Relaxed point defects in Zn2V2O7 (C2/c)

Each is one defect in a periodic cell, named by the atoms that it adds and removes. Nearby atoms may have rearranged, and its site needn't be the most stable one. Unless it was free, the lattice is the bulk crystal's, which may come from another functional.

Cu in place of one Zn atom (CuO112V32Zn31, atomic moments summing to 1 μB), relaxed in r2SCAN:
176
Lattice="-3.7511 8.262 -9.3889 -3.7511 -8.262 -9.3889 -14.9406 0 0.0036" pbc="T T T"
O -21.983 0.762 -17.794
O -14.535 0.793 -17.802
O -17.531 -0.679 -17.726
O -10.05 -0.695 -17.735
O -12.171 1.598 -16.463
O -19.617 1.517 -16.432
V -6.79 -2.129 -16.054
V -14.231 -2.101 -16.02
V -17.959 2.016 -16.019
V -10.496 2.044 -16.025
O -18.459 -1.888 -15.379
O -10.964 -1.89 -15.378
O -14.722 2.243 -15.392
O -7.211 2.131 -15.305
O -6.878 -0.695 -15.206
O -14.254 -0.681 -15.141
O -17.242 0.775 -15.072
O -9.827 0.799 -15.088
Zn -19.169 -3.515 -14.28
Zn -11.672 -3.497 -14.271
Zn -15.403 0.611 -14.278
Cu -7.845 0.607 -14.213
Zn -18.218 -0.614 -13.885
Zn -10.73 -0.58 -13.902
Zn -14.5 3.514 -13.901
Zn -7.056 3.52 -13.881
O -20.135 -4.906 -13.089
O -12.649 -4.893 -13.092
O -16.384 -0.783 -13.085
O -8.842 -0.706 -13.135
O -20.15 3.339 -13.086
O -12.673 3.354 -13.09
O -15.65 -3.453 -13.022
O -8.181 -3.405 -13.046
O -19.397 0.675 -13.032
O -11.909 0.685 -13.01
O -15.661 4.809 -13.043
O -8.202 4.827 -13.029
O -18.92 -2.243 -12.781
O -11.425 -2.211 -12.784
O -15.204 1.892 -12.788
O -7.811 1.923 -12.797
V -8.188 -1.988 -12.165
V -15.682 -2.035 -12.139
V -19.43 2.094 -12.146
V -11.976 2.106 -12.135
O -17.758 -5.705 -11.732
O -10.284 -5.689 -11.734
O -14.012 -1.571 -11.745
O -6.528 -1.577 -11.721
O -17.764 2.552 -11.732
O -10.328 2.587 -11.681
V -16.091 -6.162 -11.325
V -8.617 -6.148 -11.324
V -12.343 -2.019 -11.332
V -4.857 -2.039 -11.314
V -16.094 2.096 -11.324
V -8.659 2.116 -11.31
V -12.359 6.235 -11.325
V -4.893 6.233 -11.326
O -12.844 -6.358 -10.689
O -5.375 -6.374 -10.692
O -16.569 -2.252 -10.672
O -9.1 -2.201 -10.717
O -12.884 1.885 -10.683
O -5.386 1.885 -10.69
O -16.582 6.013 -10.701
O -9.121 6.037 -10.689
O -12.376 -3.442 -10.454
O -15.392 -4.918 -10.364
O -7.902 -4.894 -10.389
O -4.888 -3.458 -10.431
O -11.658 -0.773 -10.37
O -4.157 -0.783 -10.374
O -16.117 0.676 -10.441
O -8.66 0.686 -10.445
O -15.392 3.35 -10.38
O -7.928 3.36 -10.378
O -12.392 4.816 -10.441
O -4.928 4.811 -10.447
Zn -13.538 -4.73 -9.589
Zn -6.062 -4.748 -9.572
Zn -17.259 -0.622 -9.567
Zn -9.82 -0.597 -9.582
Zn -13.554 3.521 -9.581
Zn -6.091 3.521 -9.584
Zn -17.269 7.637 -9.605
Zn -9.809 7.667 -9.588
Zn -12.621 -7.642 -9.2
Zn -5.145 -7.649 -9.189
Zn -16.379 -3.546 -9.173
Zn -8.889 -3.5 -9.222
Zn -12.642 0.614 -9.187
Zn -5.144 0.614 -9.193
Zn -16.361 4.739 -9.201
Zn -8.915 4.751 -9.202
O -10.058 -4.79 -8.358
O -14.527 -3.356 -8.4
O -7.054 -3.344 -8.41
O -18.25 0.772 -8.391
O -10.799 0.787 -8.397
O -14.523 4.915 -8.399
O -7.08 4.909 -8.404
O -17.512 -4.838 -8.252
O -13.799 -0.684 -8.332
O -6.31 -0.678 -8.339
O -17.52 3.446 -8.334
O -10.063 3.454 -8.333
O -13.327 -6.02 -8.095
O -5.819 -6.025 -8.092
O -17.069 -1.911 -8.08
O -9.596 -1.889 -8.107
O -13.332 2.243 -8.085
O -5.855 2.241 -8.094
O -17.068 6.358 -8.111
O -9.596 6.378 -8.097
V -10.08 -6.211 -7.472
V -13.822 -2.107 -7.453
V -6.352 -2.098 -7.458
V -10.085 2.034 -7.452
V -6.347 6.147 -7.465
V -13.814 6.164 -7.454
V -17.534 -6.286 -7.418
V -17.55 2.029 -7.449
O -4.688 5.635 -7.088
O -12.153 -2.561 -7.046
O -4.686 -2.562 -7.041
O -15.885 1.568 -7.035
O -8.417 1.576 -7.045
O -12.15 5.703 -7.037
V -10.485 -2.101 -6.639
V -3.024 -2.11 -6.622
V -14.221 2.031 -6.622
V -6.75 2.034 -6.631
O -14.717 -1.906 -5.991
O -7.245 -1.884 -5.997
O -10.972 2.242 -5.986
O -3.5 2.243 -5.99
O -10.517 -0.681 -5.757
O -14.269 -4.827 -5.749
O -6.772 -4.798 -5.744
O -2.33 -3.369 -5.676
O -9.776 -3.347 -5.692
O -3.047 -0.688 -5.744
O -13.512 0.779 -5.681
O -6.042 0.785 -5.687
O -14.253 3.452 -5.743
O -6.778 3.453 -5.748
O -9.764 4.917 -5.684
O -2.313 4.919 -5.682
Zn -15.426 -3.531 -4.888
Zn -7.937 -3.52 -4.89
Zn -11.671 0.614 -4.887
Zn -4.201 0.62 -4.89
Zn -14.489 -0.621 -4.504
Zn -7.017 -0.608 -4.502
Zn -10.733 3.524 -4.498
Zn -3.284 3.533 -4.499
O -12.648 -0.782 -3.712
O -5.179 -0.766 -3.705
O -15.644 0.681 -3.645
O -8.171 0.693 -3.643
O -15.197 -2.245 -3.4
O -7.718 -2.235 -3.4
O -11.444 1.897 -3.397
O -3.983 1.909 -3.403
V -11.937 -2.034 -2.772
V -4.474 -2.016 -2.76
V -15.675 2.101 -2.761
V -8.198 2.113 -2.761
O -10.274 -1.57 -2.355
O -2.806 -1.562 -2.347
O -12.363 0.675 -1.064
O -4.892 0.693 -1.057
O -7.901 -0.775 -0.993
O -0.427 -0.781 -0.995

Mo in place of one V atom (MoO56V15Zn16, atomic moments summing to 0.9 μB), loosely relaxed in r2SCAN:
88
Lattice="-3.7511 0 -9.3889 7.4703 -8.262 -0.0018 -7.4703 -8.262 0.0018" pbc="T T T"
Zn -1.421 -11.789 -9.207
Zn 2.303 -7.651 -9.208
Zn -5.176 -7.642 -9.199
Zn -1.4 -3.464 -9.119
O -3.324 -15.738 -8.406
O -7.01 -11.605 -8.385
O 0.417 -11.612 -8.407
O 1.121 -8.926 -8.354
O -3.324 -7.492 -8.418
O -2.567 -4.829 -8.391
O -2.609 -13.062 -8.344
O -6.327 -8.926 -8.322
O -2.109 -10.166 -8.087
O -5.85 -6.02 -8.082
O 1.628 -6.021 -8.078
O -2.101 -1.857 -8.091
V -2.614 -14.485 -7.468
V 1.118 -10.348 -7.471
V -2.624 -6.232 -7.471
V -6.337 -10.339 -7.427
O -0.954 -6.679 -7.053
O -4.675 -2.517 -7.067
O -4.666 -10.775 -6.999
O -8.415 -6.661 -7.047
V -2.992 -10.329 -6.616
V -6.739 -6.239 -6.621
V 0.71 -6.232 -6.628
V -3.007 -2.091 -6.636
O -3.511 -14.284 -6.001
O -7.256 -10.158 -5.981
O 0.242 -10.157 -5.996
O -3.527 -6.009 -6.02
O -2.993 -8.898 -5.751
O 0.718 -13.084 -5.737
O -2.282 -11.58 -5.668
O 4.467 -8.954 -5.72
O -6.042 -7.502 -5.678
O 1.421 -7.493 -5.694
O 0.683 -4.823 -5.732
O -2.316 -3.37 -5.724
Zn 3.258 -7.675 -4.964
Zn -0.431 -11.783 -4.887
Zn -4.203 -7.66 -4.885
Zn -0.492 -3.527 -4.884
Zn -3.242 -12.966 -4.569
Zn -7.012 -8.881 -4.485
Zn 0.443 -8.867 -4.511
Zn -3.315 -4.731 -4.52
O -1.436 -13.168 -3.715
O -5.148 -9.132 -3.742
O 2.283 -8.978 -3.667
O -0.758 -7.585 -3.698
O -1.485 -4.892 -3.72
O -4.481 -3.412 -3.692
O -4.483 -11.855 -3.571
O -8.173 -7.581 -3.632
O -0.213 -10.502 -3.399
O -4.018 -6.36 -3.418
O 3.564 -6.421 -3.431
O -0.246 -2.243 -3.392
V -0.751 -14.423 -2.752
V -4.48 -10.374 -2.76
V 2.98 -10.279 -2.771
V -0.808 -6.183 -2.779
O -2.804 -9.943 -2.365
O 0.918 -5.737 -2.359
O 0.906 -13.974 -2.314
O 4.653 -9.859 -2.348
V -1.117 -10.308 -1.943
V -4.885 -6.163 -1.937
Mo 2.629 -6.153 -1.936
V -1.144 -2.039 -1.932
O -1.69 -14.622 -1.303
O -5.365 -10.513 -1.291
O 2.09 -10.494 -1.303
O -1.675 -6.366 -1.296
O -4.893 -7.593 -1.064
O -1.075 -11.714 -1.035
O -0.455 -9.017 -1.019
O 2.621 -7.607 -0.961
O -4.178 -4.906 -0.995
O -1.151 -3.457 -1.047
O -0.443 -0.776 -0.99
O 3.351 -4.864 -0.935
Zn -6.074 -8.861 -0.208
Zn 1.363 -8.909 -0.18
Zn -2.338 -4.734 -0.19
Zn -2.222 -12.963 -0.128

Mo in place of one V atom (MoO112V31Zn32, charge +1), loosely relaxed in r2SCAN:
176
Lattice="-3.7511 8.262 -9.3889 -3.7511 -8.262 -9.3889 -14.9406 0 0.0036" pbc="T T T"
O -22.007 0.788 -17.793
O -14.557 0.783 -17.789
O -17.553 -0.673 -17.724
O -10.047 -0.669 -17.711
O -19.647 1.595 -16.434
O -12.175 1.574 -16.43
V -14.24 -2.082 -16
V -6.735 -2.109 -16.024
V -17.974 2.042 -16.02
V -10.514 2.032 -16.018
O -18.463 -1.886 -15.38
O -10.97 -1.897 -15.375
O -14.744 2.236 -15.383
O -7.269 2.233 -15.384
O -14.266 -0.676 -15.1
O -6.746 -0.694 -15.13
O -17.285 0.785 -15.073
O -9.809 0.78 -15.063
Zn -7.959 0.581 -14.371
Zn -19.133 -3.525 -14.278
Zn -11.681 -3.524 -14.275
Zn -15.452 0.617 -14.275
Zn -6.988 3.564 -13.985
Zn -18.271 -0.596 -13.889
Zn -10.768 -0.618 -13.884
Zn -14.554 3.527 -13.906
O -20.129 -4.902 -13.093
O -12.656 -4.914 -13.1
O -15.668 -3.44 -13.054
O -8.193 -3.413 -13.063
O -16.424 -0.772 -13.096
O -8.926 -0.72 -13.059
O -12.7 3.343 -13.088
O -20.141 3.362 -13.091
O -19.432 0.695 -13.019
O -11.946 0.687 -13.036
O -15.701 4.815 -13.039
O -8.189 4.675 -12.946
O -18.954 -2.227 -12.793
O -11.467 -2.229 -12.791
O -7.666 1.836 -12.796
O -15.22 1.907 -12.789
V -15.702 -2.024 -12.168
V -8.223 -2.012 -12.152
V -12.014 2.096 -12.155
V -19.455 2.11 -12.133
O -14.031 -1.566 -11.752
O -17.757 -5.701 -11.742
O -10.288 -5.696 -11.729
O -6.565 -1.559 -11.729
O -17.788 2.545 -11.711
O -10.289 2.556 -11.721
V -16.087 -6.15 -11.337
V -8.622 -6.157 -11.326
V -12.37 -2.019 -11.333
V -4.888 -2.014 -11.327
V -16.106 2.11 -11.322
Mo -8.584 2.111 -11.312
V -12.359 6.213 -11.325
V -4.859 6.222 -11.319
O -12.85 -6.363 -10.691
O -5.376 -6.354 -10.688
O -16.591 -2.234 -10.705
O -9.106 -2.237 -10.683
O -12.877 1.882 -10.694
O -5.436 1.904 -10.679
O -16.591 6.039 -10.693
O -9.1 6.007 -10.665
O -15.385 -4.896 -10.394
O -7.906 -4.908 -10.383
O -12.394 -3.432 -10.445
O -4.908 -3.43 -10.443
O -11.663 -0.758 -10.392
O -4.171 -0.761 -10.393
O -16.099 0.691 -10.445
O -8.616 0.659 -10.367
O -15.399 3.363 -10.381
O -12.385 4.787 -10.449
O -4.834 4.806 -10.424
O -7.847 3.38 -10.344
Zn -13.552 -4.735 -9.587
Zn -6.06 -4.731 -9.588
Zn -9.856 -0.68 -9.56
Zn -17.266 -0.596 -9.6
Zn -13.574 3.537 -9.57
Zn -17.266 7.668 -9.594
Zn -9.829 7.669 -9.593
Zn -5.938 3.554 -9.483
Zn -12.645 -7.647 -9.204
Zn -5.154 -7.633 -9.209
Zn -16.363 -3.508 -9.215
Zn -8.87 -3.539 -9.188
Zn -12.644 0.608 -9.175
Zn -5.133 0.608 -9.19
Zn -16.375 4.755 -9.203
Zn -8.877 4.82 -9.093
O -14.534 -3.353 -8.393
O -7.035 -3.35 -8.395
O -18.239 0.791 -8.406
O -10.773 0.766 -8.418
O -9.987 3.415 -8.381
O -14.535 4.921 -8.395
O -7.019 4.914 -8.393
O -17.528 -4.8 -8.341
O -10.058 -4.815 -8.335
O -13.803 -0.685 -8.337
O -6.311 -0.675 -8.334
O -17.54 3.465 -8.336
O -13.332 -6.018 -8.094
O -5.863 -6.016 -8.084
O -17.053 -1.877 -8.112
O -9.578 -1.926 -8.078
O -13.314 2.242 -8.104
O -5.832 2.221 -8.064
O -17.055 6.378 -8.101
O -9.589 6.417 -8.071
V -17.556 -6.22 -7.464
V -10.096 -6.234 -7.454
V -13.824 -2.102 -7.453
V -6.337 -2.095 -7.451
V -17.546 2.043 -7.453
V -10.056 2.011 -7.468
V -13.822 6.171 -7.453
V -6.32 6.175 -7.443
O -12.152 -2.555 -7.047
O -4.665 -2.54 -7.033
O -8.4 1.541 -7.037
O -15.873 1.598 -7.046
O -12.148 5.722 -7.041
O -4.662 5.711 -7.033
V -10.49 -2.107 -6.624
V -2.994 -2.078 -6.649
V -14.203 2.037 -6.634
V -6.736 2.004 -6.606
O -14.702 -1.881 -5.984
O -7.236 -1.893 -5.992
O -10.954 2.247 -6.018
O -3.495 2.24 -5.993
O -10.507 -0.679 -5.758
O -3.009 -0.66 -5.769
O -14.219 3.454 -5.751
O -14.235 -4.805 -5.743
O -6.797 -4.818 -5.732
O -9.797 -3.357 -5.667
O -17.214 -3.326 -5.701
O -13.495 0.787 -5.692
O -6.022 0.766 -5.652
O -6.779 3.428 -5.738
O -9.768 4.917 -5.695
O -2.281 4.896 -5.704
Zn -15.376 -3.507 -4.881
Zn -7.961 -3.51 -4.906
Zn -11.655 0.617 -4.894
Zn -4.171 0.597 -4.877
Zn -14.474 -0.589 -4.499
Zn -6.994 -0.63 -4.482
Zn -10.742 3.522 -4.508
Zn -3.276 3.525 -4.501
O -5.132 -0.876 -3.729
O -12.639 -0.766 -3.705
O -15.653 0.688 -3.643
O -8.155 0.674 -3.632
O -7.709 -2.259 -3.396
O -15.164 -2.229 -3.391
O -11.446 1.906 -3.414
O -3.987 1.896 -3.405
V -11.948 -2.027 -2.767
V -15.673 2.108 -2.761
V -8.2 2.1 -2.761
V -4.458 -2.11 -2.745
O -10.272 -1.598 -2.355
O -2.795 -1.648 -2.341
O -12.357 0.695 -1.062
O -4.905 0.677 -1.068
O -7.911 -0.796 -0.989
O -0.428 -0.767 -1.001

Mn in place of one V atom (MnO56V15Zn16, charge +2), loosely relaxed in r2SCAN:
88
Lattice="-3.7511 0 -9.3889 7.4703 -8.262 -0.0018 -7.4703 -8.262 0.0018" pbc="T T T"
Zn -1.429 -11.797 -9.193
Zn -5.182 -7.656 -9.188
Zn 2.324 -7.669 -9.204
Zn -1.431 -3.451 -9.129
O -7.043 -11.681 -8.459
O -3.283 -7.477 -8.483
O -3.317 -15.739 -8.373
O 0.412 -11.609 -8.403
O -2.525 -4.823 -8.369
O -2.599 -13.076 -8.277
O -6.307 -8.994 -8.349
O 1.122 -8.925 -8.349
O -2.131 -10.174 -8.093
O -5.866 -6.05 -8.109
O 1.65 -6.037 -8.063
O -2.095 -1.862 -8.077
V -6.349 -10.41 -7.474
V 1.12 -10.349 -7.471
V -2.601 -6.24 -7.478
V -2.618 -14.503 -7.413
O -0.945 -6.704 -7.061
O -4.67 -2.525 -7.067
O -4.69 -10.863 -7.046
O -8.424 -6.698 -7.043
V -3.029 -10.363 -6.636
V -6.751 -6.248 -6.634
V 0.715 -6.239 -6.626
V -3.01 -2.104 -6.627
O -7.246 -10.177 -6.024
O 0.253 -10.155 -5.994
O -3.516 -6.031 -6.039
O -3.488 -14.329 -5.89
O 0.698 -13.094 -5.752
O -3.079 -8.93 -5.784
O -2.274 -11.582 -5.683
O 4.463 -8.967 -5.717
O -6.06 -7.505 -5.686
O 1.414 -7.487 -5.67
O 0.67 -4.824 -5.741
O -2.325 -3.387 -5.705
Zn 3.253 -7.685 -4.953
Zn -0.43 -11.785 -4.89
Zn -4.227 -7.656 -4.885
Zn -0.491 -3.51 -4.914
Zn -3.25 -12.919 -4.572
Zn -7.043 -8.878 -4.515
Zn 0.477 -8.884 -4.504
Zn -3.332 -4.735 -4.533
O -1.471 -13.177 -3.703
O -5.192 -9.091 -3.719
O 2.336 -8.953 -3.67
O -1.458 -4.921 -3.708
O -4.44 -11.774 -3.609
O -8.199 -7.583 -3.617
O -0.618 -7.538 -3.604
O -4.433 -3.397 -3.632
O -0.212 -10.487 -3.408
O -4.008 -6.341 -3.427
O -0.259 -2.245 -3.414
O 3.382 -6.341 -3.306
V -0.757 -14.421 -2.75
V -4.474 -10.32 -2.767
V 3.027 -10.249 -2.746
V -0.738 -6.124 -2.748
O -2.804 -9.855 -2.396
O 0.903 -13.963 -2.334
O 4.681 -9.809 -2.319
O 1.014 -5.642 -2.26
V -1.138 -10.288 -1.965
V -4.89 -6.151 -1.948
Mn 2.561 -6.138 -1.926
V -1.119 -2.036 -1.931
O -1.681 -14.619 -1.285
O -5.338 -10.528 -1.281
O 2.134 -10.432 -1.271
O -1.621 -6.359 -1.309
O -1.135 -11.704 -1.076
O -4.901 -7.582 -1.085
O 2.531 -7.517 -1.117
O -1.155 -3.475 -1.079
O -0.463 -9.018 -1.02
O 3.271 -4.998 -1.025
O -4.185 -4.906 -0.991
O -0.406 -0.791 -0.98
Zn -6.046 -8.851 -0.187
Zn 1.333 -8.925 -0.183
Zn -2.347 -4.723 -0.176
Zn -2.184 -12.999 -0.127

Mn in place of one V atom (MnO56V15Zn16, charge -2, atomic moments summing to 1.9 μB), relaxed in r2SCAN:
88
Lattice="-3.7511 0 -9.3889 7.4703 -8.262 -0.0018 -7.4703 -8.262 0.0018" pbc="T T T"
Zn -1.426 -3.553 -9.258
Zn -1.43 -11.766 -9.195
Zn -5.173 -7.643 -9.202
Zn 2.311 -7.646 -9.198
O -3.312 -15.739 -8.406
O -2.597 -13.056 -8.352
O -7.074 -11.611 -8.397
O 0.417 -11.623 -8.4
O -3.333 -7.47 -8.388
O 1.167 -8.954 -8.331
O -6.343 -8.937 -8.341
O -2.616 -4.787 -8.349
O -2.129 -10.136 -8.103
O -5.851 -6.009 -8.083
O 1.62 -6.015 -8.112
O -2.121 -1.893 -8.088
V -2.619 -14.475 -7.453
V -6.362 -10.363 -7.46
V 1.128 -10.375 -7.451
V -2.618 -6.208 -7.461
O -4.686 -10.814 -7.063
O -8.416 -6.653 -7.026
O -0.943 -6.641 -7.049
O -4.676 -2.567 -7.032
V -3.021 -10.368 -6.64
V -6.744 -6.21 -6.619
V 0.733 -6.207 -6.641
V -3.01 -2.091 -6.621
O -3.521 -14.265 -6
O -7.234 -10.153 -5.982
O 0.231 -10.146 -5.991
O -3.492 -6.003 -5.983
O -3.061 -8.952 -5.753
O 0.734 -4.783 -5.762
O 0.714 -13.054 -5.725
O -2.311 -11.621 -5.69
O 4.396 -8.928 -5.748
O -6.032 -7.474 -5.682
O 1.417 -7.469 -5.686
O -2.289 -3.332 -5.672
Zn -0.469 -11.769 -4.888
Zn -4.187 -7.631 -4.887
Zn -0.445 -3.534 -4.859
Zn 3.255 -7.613 -4.84
Zn -3.296 -13.004 -4.463
Zn -6.996 -8.863 -4.5
Zn 0.432 -8.845 -4.495
Zn -3.231 -4.736 -4.472
O -1.424 -13.137 -3.693
O -4.501 -11.667 -3.722
O -5.163 -8.989 -3.683
O 2.277 -9.029 -3.703
O -0.898 -7.679 -3.724
O -8.195 -7.571 -3.688
O -1.394 -4.916 -3.71
O -4.438 -3.442 -3.661
O -0.221 -10.51 -3.386
O -3.962 -6.362 -3.387
O 3.574 -6.34 -3.399
O -0.223 -2.222 -3.393
V -0.738 -14.425 -2.781
V -4.484 -10.291 -2.768
V 2.996 -10.286 -2.766
V -0.792 -6.274 -2.784
O 0.942 -14.008 -2.366
O 4.67 -9.852 -2.361
O 0.839 -6.044 -2.366
O -2.804 -9.9 -2.336
V -1.123 -10.307 -1.925
V -4.86 -6.164 -1.925
Mn 2.677 -6.243 -1.89
V -1.129 -2.032 -1.932
O -1.601 -14.635 -1.306
O -5.395 -10.483 -1.307
O 2.101 -10.499 -1.305
O -1.729 -6.406 -1.306
O -1.114 -11.715 -1.012
O -0.437 -9.031 -0.983
O -4.875 -7.576 -1.022
O -4.182 -4.885 -0.993
O 3.339 -4.854 -1.046
O -1.152 -3.446 -1.028
O -0.439 -0.765 -0.986
O 2.716 -7.633 -0.94
Zn -2.349 -13.001 -0.237
Zn -6.065 -8.867 -0.187
Zn 1.405 -8.83 -0.22
Zn -2.323 -4.759 -0.22

Mn in place of one V atom (MnO56V15Zn16, charge -1, atomic moments summing to 2.9 μB), relaxed in r2SCAN:
88
Lattice="-3.7511 0 -9.3889 7.4703 -8.262 -0.0018 -7.4703 -8.262 0.0018" pbc="T T T"
Zn -1.428 -3.556 -9.263
Zn -1.425 -11.765 -9.198
Zn -5.169 -7.639 -9.207
Zn 2.303 -7.641 -9.199
O -3.32 -15.731 -8.405
O -7.073 -11.594 -8.408
O 0.419 -11.617 -8.405
O -3.334 -7.464 -8.39
O -2.582 -13.06 -8.338
O 1.185 -8.956 -8.317
O -6.317 -8.932 -8.319
O -2.606 -4.788 -8.333
O -2.135 -10.143 -8.104
O -5.849 -6.001 -8.075
O 1.615 -6.011 -8.113
O -2.129 -1.899 -8.095
V -2.615 -14.481 -7.455
V -6.356 -10.365 -7.456
V -2.615 -6.211 -7.459
V 1.134 -10.379 -7.447
O -4.686 -10.841 -7.066
O -0.942 -6.655 -7.054
O -8.413 -6.672 -7.035
O -4.676 -2.591 -7.034
V -3.027 -10.376 -6.644
V -6.745 -6.218 -6.621
V 0.731 -6.212 -6.644
V -3.014 -2.097 -6.627
O -3.513 -14.262 -6.008
O -7.227 -10.162 -5.977
O 0.237 -10.155 -5.988
O -3.484 -6.003 -5.981
O -3.08 -8.956 -5.766
O 4.38 -8.928 -5.767
O 0.724 -4.784 -5.778
O 0.696 -13.061 -5.74
O -2.317 -11.617 -5.683
O -6.028 -7.469 -5.683
O 1.423 -7.462 -5.687
O -2.289 -3.321 -5.665
Zn -0.472 -11.769 -4.888
Zn -4.182 -7.628 -4.888
Zn 3.258 -7.618 -4.838
Zn -0.444 -3.541 -4.849
Zn -3.298 -13.009 -4.458
Zn -7.002 -8.865 -4.505
Zn 0.428 -8.84 -4.502
Zn -3.221 -4.735 -4.468
O -1.422 -13.144 -3.7
O -4.487 -11.661 -3.701
O -5.169 -8.993 -3.685
O 2.269 -9.037 -3.704
O -0.891 -7.679 -3.716
O -8.183 -7.573 -3.675
O -1.388 -4.917 -3.709
O -4.419 -3.437 -3.643
O -0.229 -10.51 -3.384
O -3.972 -6.356 -3.389
O 3.574 -6.343 -3.404
O -0.229 -2.219 -3.385
V -0.737 -14.423 -2.779
V -4.481 -10.278 -2.769
V 2.997 -10.278 -2.763
V -0.789 -6.274 -2.777
O 0.94 -13.992 -2.362
O 4.671 -9.828 -2.357
O -2.807 -9.876 -2.335
O 0.837 -6.039 -2.346
V -1.126 -10.296 -1.927
Mn 2.679 -6.252 -1.889
V -4.865 -6.163 -1.928
V -1.136 -2.018 -1.932
O -1.599 -14.629 -1.306
O -5.391 -10.483 -1.314
O 2.101 -10.501 -1.309
O -1.735 -6.404 -1.302
O -1.133 -11.707 -1.031
O -0.429 -9.035 -0.987
O 2.726 -7.65 -0.954
O -4.891 -7.578 -1.034
O -4.186 -4.894 -0.988
O 3.33 -4.862 -1.04
O -1.168 -3.436 -1.046
O -0.435 -0.765 -0.987
Zn -2.355 -13 -0.238
Zn -6.065 -8.868 -0.183
Zn 1.411 -8.827 -0.212
Zn -2.324 -4.761 -0.224
